Relaxed structures: AgIn3As2Te2

Shear strain was applied to AgIn3As2Te2 between [001] and [100]. The strain is the decrease of the right angle between them, in hundredths of a radian. Indices refer to the conventional cell of the ordered crystal (P-4m2). Only the atoms relaxed in the strained cells.

AgIn3As2Te2 (P-4m2), relaxed in PBEsol (GPAW):
{"group": "P-4m2", "cell": {"a": 4.389, "c": 12.608}, "sites": [["Ag", "1a", 0, 0, 0], ["As", "2g", 0, 0.5, 0.3822], ["In", "1d", 0, 0, 0.5], ["In", "2f", 0.5, 0.5, 0.2649], ["Te", "2g", 0, 0.5, 0.8726]]}

AgIn3As2Te2 (P-4m2), relaxed in LDA (VASP):
{"group": "P-4m2", "cell": {"a": 4.361, "c": 12.499}, "sites": [["Ag", "1a", 0, 0, 0], ["As", "2g", 0, 0.5, 0.3821], ["In", "1d", 0, 0, 0.5], ["In", "2f", 0.5, 0.5, 0.2648], ["Te", "2g", 0, 0.5, 0.8734]]}

AgIn3As2Te2 (P-4m2), relaxed in OFR2 (VASP):
{"group": "P-4m2", "cell": {"a": 4.389, "c": 12.682}, "sites": [["Ag", "1a", 0, 0, 0], ["As", "2g", 0, 0.5, 0.3828], ["In", "1d", 0, 0, 0.5], ["In", "2f", 0.5, 0.5, 0.2661], ["Te", "2g", 0, 0.5, 0.8707]]}

AgIn3As2Te2 (P-4m2), +0.75% shear strain between [001] and [100], relaxed in r2SCAN (VASP):
{"group": "Pm", "cell": {"a": 4.415, "b": 4.415, "c": 12.798, "beta": 90.43}, "sites": [["Ag", "1a", 0.0011, 0, 0], ["As", "1a", 0.4989, 0, 0.3834], ["As", "1b", 0.0012, 0.5, 0.6166], ["In", "1a", 0.0007, 0, 0.5], ["In", "1b", 0.4989, 0.5, 0.2671], ["In", "1b", 0.5032, 0.5, 0.7329], ["Te", "1a", 0.4991, 0, 0.869], ["Te", "1b", 0.9968, 0.5, 0.131]]}

AgIn3As2Te2 (P-4m2), +0.75% shear strain between [001] and [100], relaxed in PBEsol (GPAW):
{"group": "Pm", "cell": {"a": 4.389, "b": 4.389, "c": 12.608, "beta": 90.43}, "sites": [["Ag", "1a", 0.0025, 0, 0], ["As", "1a", 0.4986, 0, 0.3822], ["As", "1b", 0.0005, 0.5, 0.6178], ["In", "1a", 0.0005, 0, 0.5], ["In", "1b", 0.4989, 0.5, 0.2649], ["In", "1b", 0.5025, 0.5, 0.7351], ["Te", "1a", 0.5, 0, 0.8726], ["Te", "1b", 0.9967, 0.5, 0.1273]]}

AgIn3As2Te2 (P-4m2), +0.75% shear strain between [001] and [100], relaxed in LDA (VASP):
{"group": "Pm", "cell": {"a": 4.361, "b": 4.361, "c": 12.498, "beta": 90.43}, "sites": [["Ag", "1a", 0.0023, 0, 0], ["As", "1a", 0.4985, 0, 0.3821], ["As", "1b", 0.001, 0.5, 0.6179], ["In", "1a", 0.0004, 0, 0.5], ["In", "1b", 0.4985, 0.5, 0.2648], ["In", "1b", 0.5031, 0.5, 0.7352], ["Te", "1a", 0.4998, 0, 0.8734], ["Te", "1b", 0.9964, 0.5, 0.1266]]}

AgIn3As2Te2 (P-4m2), +0.75% shear strain between [001] and [100], relaxed in OFR2 (VASP):
{"group": "Pm", "cell": {"a": 4.389, "b": 4.389, "c": 12.682, "beta": 90.43}, "sites": [["Ag", "1a", 0.002, 0, 0], ["As", "1a", 0.4986, 0, 0.3828], ["As", "1b", 0.001, 0.5, 0.6172], ["In", "1a", 0.0006, 0, 0.5], ["In", "1b", 0.4987, 0.5, 0.2661], ["In", "1b", 0.5031, 0.5, 0.7339], ["Te", "1a", 0.4996, 0, 0.8707], ["Te", "1b", 0.9964, 0.5, 0.1293]]}

AgIn3As2Te2 (P-4m2), +1.5% shear strain between [001] and [100], relaxed in r2SCAN (VASP):
{"group": "Pm", "cell": {"a": 4.415, "b": 4.415, "c": 12.799, "beta": 90.86}, "sites": [["Ag", "1a", 0.0033, 0, 0], ["As", "1a", 0.4975, 0, 0.3834], ["As", "1b", 0.0021, 0.5, 0.6166], ["In", "1a", 0.0012, 0, 0.5], ["In", "1b", 0.4975, 0.5, 0.2671], ["In", "1b", 0.5061, 0.5, 0.7329], ["Te", "1a", 0.4991, 0, 0.869], ["Te", "1b", 0.9932, 0.5, 0.131]]}

AgIn3As2Te2 (P-4m2), +1.5% shear strain between [001] and [100], relaxed in PBEsol (GPAW):
{"group": "Pm", "cell": {"a": 4.389, "b": 4.389, "c": 12.608, "beta": 90.86}, "sites": [["Ag", "1a", 0.005, 0, 0], ["As", "1a", 0.4971, 0, 0.3822], ["As", "1b", 0.0009, 0.5, 0.6178], ["In", "1a", 0.0009, 0, 0.5], ["In", "1b", 0.4977, 0.5, 0.2649], ["In", "1b", 0.5049, 0.5, 0.7351], ["Te", "1a", 0.5, 0, 0.8726], ["Te", "1b", 0.9934, 0.5, 0.1273]]}

AgIn3As2Te2 (P-4m2), +1.5% shear strain between [001] and [100], relaxed in LDA (VASP):
{"group": "Pm", "cell": {"a": 4.361, "b": 4.361, "c": 12.498, "beta": 90.86}, "sites": [["Ag", "1a", 0.0047, 0, 0], ["As", "1a", 0.4971, 0, 0.3821], ["As", "1b", 0.0015, 0.5, 0.6179], ["In", "1a", 0.001, 0, 0.5], ["In", "1b", 0.4973, 0.5, 0.2648], ["In", "1b", 0.5057, 0.5, 0.7352], ["Te", "1a", 0.4997, 0, 0.8734], ["Te", "1b", 0.993, 0.5, 0.1265]]}

AgIn3As2Te2 (P-4m2), +1.5% shear strain between [001] and [100], relaxed in OFR2 (VASP):
{"group": "Pm", "cell": {"a": 4.389, "b": 4.389, "c": 12.682, "beta": 90.86}, "sites": [["Ag", "1a", 0.0043, 0, 0], ["As", "1a", 0.4972, 0, 0.3828], ["As", "1b", 0.0021, 0.5, 0.6172], ["In", "1a", 0.0011, 0, 0.5], ["In", "1b", 0.4969, 0.5, 0.2661], ["In", "1b", 0.5064, 0.5, 0.7339], ["Te", "1a", 0.4995, 0, 0.8707], ["Te", "1b", 0.9925, 0.5, 0.1293]]}

AgIn3As2Te2 (P-4m2), +2.25% shear strain between [001] and [100], relaxed in r2SCAN (VASP):
{"group": "Pm", "cell": {"a": 4.415, "b": 4.415, "c": 12.799, "beta": 91.29}, "sites": [["Ag", "1a", 0.0059, 0, 0.0001], ["As", "1a", 0.4959, 0, 0.3834], ["As", "1b", 0.0029, 0.5, 0.6166], ["In", "1a", 0.0016, 0, 0.5], ["In", "1b", 0.4959, 0.5, 0.2671], ["In", "1b", 0.5089, 0.5, 0.7329], ["Te", "1a", 0.4993, 0, 0.8689], ["Te", "1b", 0.9894, 0.5, 0.131]]}

AgIn3As2Te2 (P-4m2), +2.25% shear strain between [001] and [100], relaxed in PBEsol (GPAW):
{"group": "Pm", "cell": {"a": 4.389, "b": 4.389, "c": 12.609, "beta": 91.29}, "sites": [["Ag", "1a", 0.0074, 0, 0], ["As", "1a", 0.4957, 0, 0.3822], ["As", "1b", 0.0014, 0.5, 0.6178], ["In", "1a", 0.0014, 0, 0.5], ["In", "1b", 0.4966, 0.5, 0.2649], ["In", "1b", 0.5074, 0.5, 0.7351], ["Te", "1a", 0.4999, 0, 0.8726], ["Te", "1b", 0.9901, 0.5, 0.1273]]}

AgIn3As2Te2 (P-4m2), +2.25% shear strain between [001] and [100], relaxed in LDA (VASP):
{"group": "Pm", "cell": {"a": 4.361, "b": 4.361, "c": 12.499, "beta": 91.29}, "sites": [["Ag", "1a", 0.0072, 0, 0.0001], ["As", "1a", 0.4958, 0, 0.3821], ["As", "1b", 0.0018, 0.5, 0.6179], ["In", "1a", 0.0016, 0, 0.5], ["In", "1b", 0.4962, 0.5, 0.2648], ["In", "1b", 0.5079, 0.5, 0.7352], ["Te", "1a", 0.4997, 0, 0.8734], ["Te", "1b", 0.9898, 0.5, 0.1265]]}

AgIn3As2Te2 (P-4m2), +2.25% shear strain between [001] and [100], relaxed in OFR2 (VASP):
{"group": "Pm", "cell": {"a": 4.389, "b": 4.389, "c": 12.683, "beta": 91.29}, "sites": [["Ag", "1a", 0.0077, 0, 0.0001], ["As", "1a", 0.4957, 0, 0.3828], ["As", "1b", 0.0025, 0.5, 0.6172], ["In", "1a", 0.0016, 0, 0.5], ["In", "1b", 0.4952, 0.5, 0.2661], ["In", "1b", 0.5087, 0.5, 0.734], ["Te", "1a", 0.5001, 0, 0.8707], ["Te", "1b", 0.9887, 0.5, 0.1292]]}
